Relaxed point defects in Sc2Mo3Si4 (Pnma)

Each is one defect in a periodic cell, named by the atoms that it adds and removes. Nearby atoms may have rearranged, and its site needn't be the most stable one. Unless it was free, the lattice is the bulk crystal's, which may come from another functional.

One Sc vacancy (Mo24Sc15Si32), relaxed in r2SCAN:
71
Lattice="-6.5389 0 6.7743 13.0777 0 0 0 12.6291 0" pbc="T T T"
Mo 4.341 9.471 0.026
Mo 10.886 9.473 0.024
Si 8.632 0.609 0.16
Si 2.184 0.555 0.254
Si 2.191 5.753 0.258
Si 8.725 5.762 0.26
Si 6.333 3.087 0.802
Si -0.205 3.16 0.831
Si 1.951 9.482 0.943
Si 8.492 9.484 0.935
Mo 10.942 1.558 1.132
Mo 4.38 4.734 1.12
Mo 10.926 4.75 1.121
Sc 6.56 7.493 1.149
Sc 6.559 11.51 1.102
Mo 4.329 1.565 1.178
Sc 0.021 7.486 1.158
Sc 0.013 11.485 1.185
Mo 1.112 1.577 2.247
Sc 3.29 7.487 2.229
Sc 9.832 7.487 2.229
Sc 3.264 11.475 2.247
Sc 9.839 11.493 2.222
Mo 7.669 1.558 2.252
Mo 7.637 4.741 2.255
Mo 1.118 4.753 2.263
Si -1.314 9.482 2.449
Si 5.23 9.495 2.433
Si 9.596 3.155 2.543
Si 3.031 3.166 2.576
Si 5.467 0.56 3.125
Si -1.077 5.76 3.132
Si 5.449 5.76 3.122
Si -1.039 0.613 3.239
Mo 7.615 9.467 3.349
Mo -1.079 3.184 3.387
Mo 5.468 3.167 3.4
Mo 1.078 9.473 3.368
Si 7.623 6.869 3.64
Si 7.614 12.06 3.63
Si 1.079 6.869 3.651
Si 1.052 12.115 3.718
Si -3.064 9.472 4.223
Si 3.491 9.469 4.22
Si 7.863 3.151 4.317
Si 1.224 3.019 4.413
Sc -3.277 1.176 4.542
Sc 3.259 1.178 4.547
Sc 3.23 5.114 4.543
Mo -1.121 7.879 4.502
Mo 5.429 7.88 4.506
Mo -1.143 11.05 4.499
Mo 5.425 11.071 4.52
Sc -3.264 5.106 4.564
Sc 6.524 1.169 5.611
Sc -0.008 5.122 5.611
Sc 6.524 5.138 5.61
Mo -4.393 11.064 5.645
Mo 2.191 11.054 5.642
Mo -4.384 7.88 5.653
Mo 2.163 7.878 5.65
Si -1.878 3.061 5.834
Si 4.593 3.152 5.839
Si 0.214 9.491 5.917
Si 6.751 9.476 5.935
Si -2.186 6.868 6.515
Si 4.352 6.875 6.512
Si -2.202 12.094 6.498
Si 4.343 12.087 6.528
Mo -4.332 3.16 6.741
Mo 2.217 3.179 6.772

One Mo vacancy (Mo23Sc16Si32), relaxed in r2SCAN:
71
Lattice="-6.5389 0 6.7743 13.0777 0 0 0 12.6291 0" pbc="T T T"
Mo 2.185 3.155 0
Mo 4.361 9.477 0.04
Mo 10.879 9.48 0.027
Si 8.707 0.557 0.248
Si 2.204 5.769 0.265
Si 8.735 5.755 0.251
Si 2.184 0.601 0.374
Si 6.329 3.176 0.835
Si -0.162 2.957 0.942
Si 1.962 9.466 0.93
Si 8.497 9.487 0.93
Mo 4.422 1.576 1.11
Mo 10.871 1.565 1.139
Mo 10.922 4.736 1.12
Mo 4.375 4.745 1.153
Sc 0.018 7.485 1.152
Sc 6.568 7.483 1.155
Sc 0.022 11.454 1.157
Sc 6.552 11.465 1.151
Mo 7.642 1.567 2.249
Mo 1.057 4.719 2.22
Sc 3.301 7.484 2.239
Sc 9.82 7.495 2.235
Sc 3.303 11.433 2.217
Sc 9.831 11.479 2.243
Mo 7.65 4.758 2.259
Si -1.32 9.483 2.44
Si 2.974 3.042 2.525
Si 5.235 9.47 2.457
Si 9.575 3.167 2.557
Si -1.042 0.601 3.097
Si 5.45 0.554 3.132
Si -1.104 5.775 3.114
Si 5.455 5.748 3.152
Mo -1.091 3.179 3.407
Mo 5.451 3.158 3.418
Mo 1.059 9.472 3.371
Mo 7.624 9.474 3.355
Si 1.078 6.854 3.631
Si 1.084 12.104 3.56
Si 7.614 12.078 3.643
Si 7.614 6.875 3.651
Si 1.309 3.072 4.25
Si -3.051 9.485 4.24
Si 3.484 9.477 4.23
Si 7.847 3.156 4.327
Sc 3.238 5.089 4.538
Mo -1.108 7.881 4.498
Mo 5.432 7.878 4.523
Mo -1.096 11.078 4.493
Mo 5.43 11.066 4.518
Sc -3.28 1.17 4.55
Sc 3.284 1.207 4.588
Sc -3.288 5.125 4.552
Sc -0.04 1.182 5.632
Sc 6.551 1.165 5.618
Sc 0.001 5.112 5.596
Mo -4.371 7.88 5.647
Mo 2.152 7.876 5.642
Mo -4.377 11.081 5.636
Mo 2.13 11.083 5.618
Sc 6.515 5.119 5.651
Si -1.961 3.172 5.841
Si 4.609 3.153 5.877
Si 0.212 9.476 5.937
Si 6.758 9.48 5.935
Si -2.177 6.869 6.522
Si 4.345 6.869 6.516
Si -2.205 12.077 6.508
Si 4.336 12.078 6.516
Mo 2.182 3.169 6.743

One Si vacancy (Mo24Sc16Si31), relaxed in r2SCAN:
71
Lattice="-6.5389 0 6.7743 13.0777 0 0 0 12.6291 0" pbc="T T T"
Mo 4.356 9.472 0.034
Mo 10.886 9.472 0.032
Mo 8.794 3.157 0.15
Si 2.188 0.539 0.246
Si 2.188 5.775 0.246
Si 8.717 0.575 0.252
Si 8.717 5.739 0.252
Si -0.221 3.157 0.813
Si 6.333 3.157 0.827
Si 1.958 9.472 0.938
Si 8.498 9.472 0.94
Mo 4.377 1.577 1.121
Mo 4.377 4.737 1.121
Mo 10.909 1.571 1.153
Mo 10.909 4.743 1.153
Sc 0.024 7.475 1.155
Sc 6.563 7.474 1.153
Sc 0.024 11.469 1.155
Sc 6.563 11.469 1.153
Mo 1.102 1.546 2.19
Mo 1.102 4.769 2.19
Sc 3.292 7.488 2.234
Sc 9.831 7.479 2.237
Sc 3.292 11.456 2.234
Sc 9.831 11.465 2.237
Mo 7.635 1.564 2.283
Mo 7.635 4.751 2.283
Si -1.303 9.472 2.446
Si 5.232 9.472 2.452
Si 2.96 3.157 2.564
Si 9.603 3.157 2.616
Si -1.059 0.561 3.141
Si 5.425 0.568 3.144
Si 5.425 5.747 3.144
Si -1.059 5.753 3.141
Mo -1.028 3.157 3.378
Mo 5.427 3.157 3.416
Mo 1.081 9.472 3.354
Mo 7.622 9.472 3.358
Si 1.087 6.843 3.641
Si 7.608 6.879 3.648
Si 1.087 12.101 3.641
Si 7.608 12.065 3.648
Si -3.04 9.472 4.226
Si 3.483 9.472 4.234
Si 7.841 3.157 4.335
Sc 3.166 1.244 4.53
Sc 3.166 5.071 4.53
Mo -1.102 7.875 4.516
Mo 5.424 7.876 4.519
Mo -1.102 11.068 4.516
Mo 5.424 11.067 4.519
Sc -3.288 1.172 4.552
Sc -3.288 5.142 4.552
Sc 0.021 1.235 5.583
Sc 6.507 1.177 5.626
Sc 0.021 5.079 5.583
Sc 6.507 5.137 5.626
Mo -4.365 7.881 5.641
Mo 2.154 7.874 5.647
Mo -4.365 11.063 5.641
Mo 2.154 11.07 5.647
Si -1.918 3.157 5.825
Si 4.556 3.157 5.845
Si 0.22 9.472 5.935
Si 6.762 9.472 5.93
Si -2.176 6.865 6.518
Si 4.337 6.866 6.517
Si -2.176 12.078 6.518
Si 4.337 12.078 6.517
Mo -4.333 3.157 6.732
